Relaxed structures: Fm-3m BaF2(110) on P63/m Ba4Ta2O9(0001)

5 cells of BaF2(110) on 4 of Ba4Ta2O9(0001), with [001] along [11-20]; the film is strained by −1.4% and −3.4% in the plane and +2.2% along its normal. The learned potential PET-MAD placed the film on the substrate, for up to three pairs of terminations. DFT then relaxed up to 6 Å on each side of the interface, with the rest of the substrate held and the rest of the film rigid, and the same atoms of each slab alone.

The interface (93 Ba, 90 F, 108 O and 24 Ta atoms), relaxed in r2SCAN+rVV10:
315
Lattice="6.0695 0 0 0 21.0252 0 0 0 57.6" pbc="T T F"
Ba 0.036 10.47 7.195
Ba 0.036 20.983 7.195
O 2.014 10.033 8.511
O 2.014 20.545 8.511
O 5.711 1.758 8.68
O 1.551 4.026 8.731
O 2.607 7.179 8.707
O 4.799 9.132 8.673
O 5.711 12.27 8.68
O 1.551 14.538 8.731
O 2.607 17.692 8.707
O 4.799 19.645 8.673
O 4.758 4.54 8.762
O 4.758 15.053 8.762
Ba 0.042 6.808 9.026
Ba 0.042 17.32 9.026
Ba 3.032 1.915 9.153
Ba 3.032 12.427 9.153
Ta 6.051 3.471 9.536
Ta 3.088 8.76 9.515
Ta 6.051 13.984 9.536
Ta 3.088 19.273 9.515
Ba 3.043 5.264 10.853
Ba 3.043 15.777 10.853
O 1.175 2.469 11.044
O 0.258 5 11.016
O 4.215 7.766 11.01
O 1.602 8.309 10.979
O 3.35 10.291 11.014
O 1.175 12.982 11.044
O 0.258 15.513 11.016
O 4.215 18.278 11.01
O 1.602 18.821 10.979
O 3.35 20.804 11.014
Ba 6.066 0.001 11.11
O 4.607 2.931 11.056
Ba 6.066 10.513 11.11
O 4.607 13.444 11.056
Ta 0 3.504 12.506
Ta 3.035 8.761 12.506
Ta 0 14.017 12.506
Ta 3.035 19.273 12.506
Ba 3.035 1.752 12.954
Ba 0 7.008 12.954
Ba 3.035 12.265 12.954
Ba 0 17.521 12.954
O 5.654 1.862 13.351
O 1.63 3.966 13.351
O 4.855 4.685 13.351
O 2.619 7.118 13.351
O 4.665 9.222 13.351
O 1.82 9.941 13.351
O 5.654 12.374 13.351
O 1.63 14.478 13.351
O 4.855 15.198 13.351
O 2.619 17.631 13.351
O 4.665 19.734 13.351
O 1.82 20.454 13.351
Ba 0 0 15.125
Ba 3.035 5.256 15.125
Ba 0 10.513 15.125
Ba 3.035 15.769 15.125
O 4.249 0.571 16.899
O 1.405 1.291 16.899
O 3.45 3.394 16.899
O 1.214 5.827 16.899
O 4.439 6.547 16.899
O 0.415 8.651 16.899
O 4.249 11.084 16.899
O 1.405 11.803 16.899
O 3.45 13.907 16.899
O 1.214 16.34 16.899
O 4.439 17.06 16.899
O 0.415 19.163 16.899
Ba 0 3.504 17.295
Ba 3.035 8.761 17.295
Ba 0 14.017 17.295
Ba 3.035 19.273 17.295
Ta 3.035 1.752 17.743
Ta 0 7.008 17.743
Ta 3.035 12.265 17.743
Ta 0 17.521 17.743
Ba 0 0 19.229
O 2.745 0.235 19.229
O 4.494 2.26 19.229
O 1.866 2.762 19.229
Ba 3.035 5.256 19.229
O 5.779 5.491 19.229
O 1.459 7.516 19.229
O 4.9 8.018 19.229
Ba 0 10.513 19.229
O 2.745 10.747 19.229
O 4.494 12.772 19.229
O 1.866 13.275 19.229
Ba 3.035 15.769 19.229
O 5.779 16.004 19.229
O 1.459 18.029 19.229
O 4.9 18.531 19.229
Ta 3.035 1.752 20.715
Ta 0 7.008 20.715
Ta 3.035 12.265 20.715
Ta 0 17.521 20.715
Ba 0 3.504 21.163
Ba 3.035 8.761 21.163
Ba 0 14.017 21.163
Ba 3.035 19.273 21.163
O 4.249 0.571 21.559
O 1.405 1.291 21.559
O 3.45 3.394 21.559
O 1.214 5.827 21.559
O 4.439 6.547 21.559
O 0.415 8.651 21.559
O 4.249 11.084 21.559
O 1.405 11.803 21.559
O 3.45 13.907 21.559
O 1.214 16.34 21.559
O 4.439 17.06 21.559
O 0.415 19.163 21.559
Ba 0 0 23.333
Ba 3.035 5.256 23.333
Ba 0 10.513 23.333
Ba 3.035 15.769 23.333
O 5.654 1.862 25.107
O 1.63 3.966 25.107
O 4.855 4.685 25.107
O 2.619 7.118 25.107
O 4.665 9.222 25.107
O 1.82 9.941 25.107
O 5.654 12.374 25.107
O 1.63 14.478 25.107
O 4.855 15.198 25.107
O 2.619 17.631 25.107
O 4.665 19.734 25.107
O 1.82 20.454 25.107
Ba 3.035 1.752 25.504
Ba 0 7.008 25.504
Ba 3.035 12.265 25.504
Ba 0 17.521 25.504
Ta 3.035 8.766 25.945
Ta 0.006 14.01 25.943
Ta 6.068 3.482 25.97
Ta 3.032 19.27 25.952
Ba 3.057 5.251 27.246
Ba 3.029 15.716 27.307
O 1.14 2.429 27.391
O 4.232 7.773 27.411
O 1.583 8.272 27.396
O 3.312 10.285 27.44
O 1.207 12.975 27.362
O 0.271 15.505 27.445
O 4.246 18.214 27.398
O 1.563 18.65 27.379
O 4.696 3.122 27.503
O 0.417 5.023 27.49
Ba 0.029 10.544 27.476
O 4.667 13.49 27.513
O 3.261 20.663 27.556
Ba 0.005 20.969 27.59
Ta 0.153 3.418 28.939
Ta 3.05 8.837 28.929
Ta 0.119 13.929 28.9
Ta 3.009 19.047 28.921
Ba 0.036 7.188 29.198
Ba 0.01 17.473 29.268
Ba 3.157 12.157 29.541
O 1.846 14.388 29.547
O 2.76 17.27 29.529
O 2.686 7.094 29.639
O 5.856 12.292 29.741
O 1.888 3.448 29.772
O 4.634 9.386 29.761
O 1.747 9.89 29.765
O 5.602 1.896 29.856
O 4.517 19.618 29.907
O 1.599 19.896 29.862
Ba 3.079 1.118 30.082
O 5.5 4.779 30.117
O 5.217 15.11 30.067
Ba 3.124 5.138 30.991
Ba 3.049 15.563 31.314
Ba 0.065 10.77 31.929
Ba 0.001 19.598 32.238
F 1.615 0.677 32.417
F 1.616 13.092 32.393
F 4.384 13.081 32.362
F 4.466 0.651 32.459
Ba 0.01 2.66 32.518
F 1.402 17.218 32.46
F 4.636 17.262 32.523
F 1.515 8.712 32.639
F 4.62 8.813 32.746
Ba 6.044 14.97 32.746
F 1.527 4.744 32.915
F 4.564 4.702 33.026
Ba 6.048 6.82 33.006
F 1.43 19.447 34.64
Ba 3.026 0.489 34.701
F 1.403 11.007 34.677
Ba 3.01 12.99 34.717
Ba 3.024 17.404 34.748
F 4.62 19.451 34.659
F 4.601 2.547 34.826
F 1.441 2.555 34.815
Ba 3.016 8.975 34.767
F 4.597 11.026 34.761
F 1.526 15.208 34.764
F 4.515 15.192 34.756
F 1.502 6.788 35.001
F 4.517 6.792 35.005
Ba 3.01 4.63 35.078
F 1.569 0.455 37.005
F 4.469 0.453 37.011
Ba 6.049 11.019 36.966
F 1.55 13.123 36.995
F 4.482 13.133 37.005
Ba 6.054 15.208 37.034
F 1.557 17.326 36.983
F 4.482 17.323 36.981
Ba 6.055 19.419 36.965
Ba 6.05 2.533 37.052
F 4.546 4.67 37.147
Ba 6.049 6.847 37.141
F 1.544 8.941 37.052
F 4.486 8.937 37.057
F 1.48 4.67 37.153
Ba 3.017 0.493 39.273
F 1.459 2.595 39.273
F 4.575 2.597 39.273
Ba 3.017 4.698 39.273
F 1.459 6.8 39.273
F 4.575 6.802 39.273
Ba 3.017 8.903 39.273
F 1.459 11.005 39.273
F 4.575 11.007 39.273
Ba 3.017 13.108 39.273
F 1.459 15.21 39.273
F 4.575 15.212 39.273
Ba 3.017 17.313 39.273
F 1.459 19.415 39.273
F 4.575 19.417 39.273
F 1.54 0.494 41.498
F 4.494 0.492 41.497
Ba 6.052 2.596 41.497
F 1.54 4.699 41.498
F 4.494 4.697 41.497
Ba 6.052 6.801 41.497
F 1.54 8.904 41.498
F 4.494 8.902 41.497
Ba 6.052 11.006 41.497
F 1.54 13.109 41.498
F 4.494 13.108 41.497
Ba 6.052 15.211 41.497
F 1.54 17.314 41.498
F 4.494 17.312 41.497
Ba 6.052 19.416 41.497
Ba 3.017 0.493 43.722
F 1.459 2.595 43.721
F 4.575 2.597 43.722
Ba 3.017 4.698 43.722
F 1.459 6.8 43.721
F 4.575 6.802 43.722
Ba 3.017 8.903 43.722
F 1.459 11.005 43.721
F 4.575 11.007 43.722
Ba 3.017 13.108 43.722
F 1.459 15.21 43.721
F 4.575 15.212 43.722
Ba 3.017 17.313 43.722
F 1.459 19.415 43.721
F 4.575 19.417 43.722
Ba 6.052 2.594 45.937
Ba 6.052 6.799 45.937
Ba 6.052 11.004 45.937
Ba 6.052 15.209 45.937
Ba 6.052 19.414 45.937
F 1.55 0.491 45.966
F 4.488 0.491 45.965
F 1.55 4.696 45.966
F 4.488 4.696 45.965
F 1.55 8.902 45.966
F 4.488 8.901 45.965
F 1.55 13.107 45.966
F 4.488 13.106 45.965
F 1.55 17.312 45.966
F 4.488 17.311 45.965
Ba 3.018 0.489 48.242
F 1.448 2.592 48.171
F 4.59 2.592 48.172
Ba 3.018 4.694 48.242
F 1.448 6.797 48.171
F 4.59 6.797 48.172
Ba 3.018 8.899 48.242
F 1.448 11.002 48.171
F 4.59 11.002 48.172
Ba 3.018 13.104 48.242
F 1.448 15.207 48.171
F 4.59 15.207 48.172
Ba 3.018 17.309 48.242
F 1.448 19.412 48.171
F 4.59 19.412 48.172
Ba 6.053 2.588 50.286
Ba 6.053 6.793 50.286
Ba 6.053 10.998 50.286
Ba 6.053 15.204 50.286
Ba 6.053 19.409 50.286
F 1.445 0.486 50.373
F 4.592 0.485 50.373
F 1.445 4.691 50.373
F 4.592 4.69 50.373
F 1.445 8.896 50.373
F 4.592 8.895 50.373
F 1.445 13.101 50.373
F 4.592 13.1 50.373
F 1.445 17.306 50.373
F 4.592 17.305 50.373

The strained slab of Fm-3m BaF2(110) alone (45 Ba and 90 F atoms), relaxed in r2SCAN+rVV10:
135
Lattice="6.0695 0 0 0 21.0252 0 0 0 32" pbc="T T F"
F 1.456 0.491 7.13
F 4.583 0.491 7.13
F 1.456 4.696 7.13
F 4.583 4.696 7.13
F 1.456 8.901 7.13
F 4.583 8.901 7.13
F 1.456 13.106 7.13
F 4.583 13.106 7.13
F 1.456 17.311 7.13
F 4.583 17.311 7.13
Ba 6.054 2.594 7.201
Ba 6.054 6.799 7.201
Ba 6.054 11.004 7.201
Ba 6.054 15.209 7.201
Ba 6.054 19.414 7.201
Ba 3.019 0.493 9.258
F 1.445 2.595 9.323
F 4.594 2.595 9.323
Ba 3.019 4.698 9.258
F 1.445 6.8 9.323
F 4.594 6.8 9.323
Ba 3.019 8.903 9.258
F 1.445 11.005 9.323
F 4.594 11.005 9.323
Ba 3.019 13.108 9.258
F 1.445 15.21 9.323
F 4.594 15.21 9.323
Ba 3.019 17.313 9.258
F 1.445 19.415 9.323
F 4.594 19.415 9.323
F 1.55 0.494 11.534
F 4.488 0.495 11.535
F 1.55 4.699 11.534
F 4.488 4.7 11.535
F 1.55 8.904 11.534
F 4.488 8.905 11.535
F 1.55 13.11 11.534
F 4.488 13.11 11.535
F 1.55 17.314 11.534
F 4.488 17.315 11.535
Ba 6.054 2.597 11.561
Ba 6.054 6.802 11.561
Ba 6.054 11.007 11.561
Ba 6.054 15.212 11.561
Ba 6.054 19.417 11.561
Ba 3.019 0.497 13.775
F 1.461 2.598 13.775
F 4.577 2.6 13.776
Ba 3.019 4.702 13.775
F 1.461 6.803 13.775
F 4.577 6.805 13.776
Ba 3.019 8.907 13.775
F 1.461 11.008 13.775
F 4.577 11.01 13.776
Ba 3.019 13.112 13.775
F 1.461 15.213 13.775
F 4.577 15.215 13.776
Ba 3.019 17.317 13.775
F 1.461 19.419 13.775
F 4.577 19.42 13.776
F 1.542 0.497 16
F 4.495 0.496 15.999
Ba 6.053 2.599 16
F 1.542 4.703 16
F 4.495 4.701 15.999
Ba 6.053 6.804 16
F 1.542 8.908 16
F 4.495 8.906 15.999
Ba 6.053 11.009 16
F 1.542 13.113 16
F 4.495 13.111 15.999
Ba 6.053 15.214 16
F 1.542 17.318 16
F 4.495 17.316 15.999
Ba 6.053 19.419 16
Ba 3.019 0.497 18.224
F 1.461 2.598 18.224
F 4.577 2.6 18.224
Ba 3.019 4.702 18.224
F 1.461 6.803 18.224
F 4.577 6.805 18.224
Ba 3.019 8.907 18.224
F 1.461 11.008 18.224
F 4.577 11.01 18.224
Ba 3.019 13.112 18.224
F 1.461 15.213 18.224
F 4.577 15.215 18.224
Ba 3.019 17.317 18.224
F 1.461 19.419 18.224
F 4.577 19.42 18.224
Ba 6.054 2.597 20.439
Ba 6.054 6.802 20.439
Ba 6.054 11.008 20.439
Ba 6.054 15.213 20.439
Ba 6.054 19.418 20.439
F 1.552 0.495 20.468
F 4.49 0.494 20.468
F 1.552 4.7 20.468
F 4.49 4.699 20.468
F 1.552 8.905 20.468
F 4.49 8.905 20.468
F 1.552 13.11 20.468
F 4.49 13.11 20.468
F 1.552 17.315 20.468
F 4.49 17.315 20.468
Ba 3.019 0.493 22.745
F 1.449 2.596 22.673
F 4.591 2.595 22.674
Ba 3.019 4.698 22.745
F 1.449 6.801 22.673
F 4.591 6.8 22.674
Ba 3.019 8.903 22.745
F 1.449 11.006 22.673
F 4.591 11.005 22.674
Ba 3.019 13.108 22.745
F 1.449 15.211 22.673
F 4.591 15.21 22.674
Ba 3.019 17.313 22.745
F 1.449 19.416 22.673
F 4.591 19.416 22.674
Ba 6.054 2.592 24.788
Ba 6.054 6.797 24.788
Ba 6.054 11.002 24.788
Ba 6.054 15.207 24.788
Ba 6.054 19.412 24.788
F 1.446 0.489 24.875
F 4.594 0.488 24.876
F 1.446 4.694 24.875
F 4.594 4.694 24.876
F 1.446 8.899 24.875
F 4.594 8.899 24.876
F 1.446 13.105 24.875
F 4.594 13.104 24.876
F 1.446 17.309 24.875
F 4.594 17.309 24.876
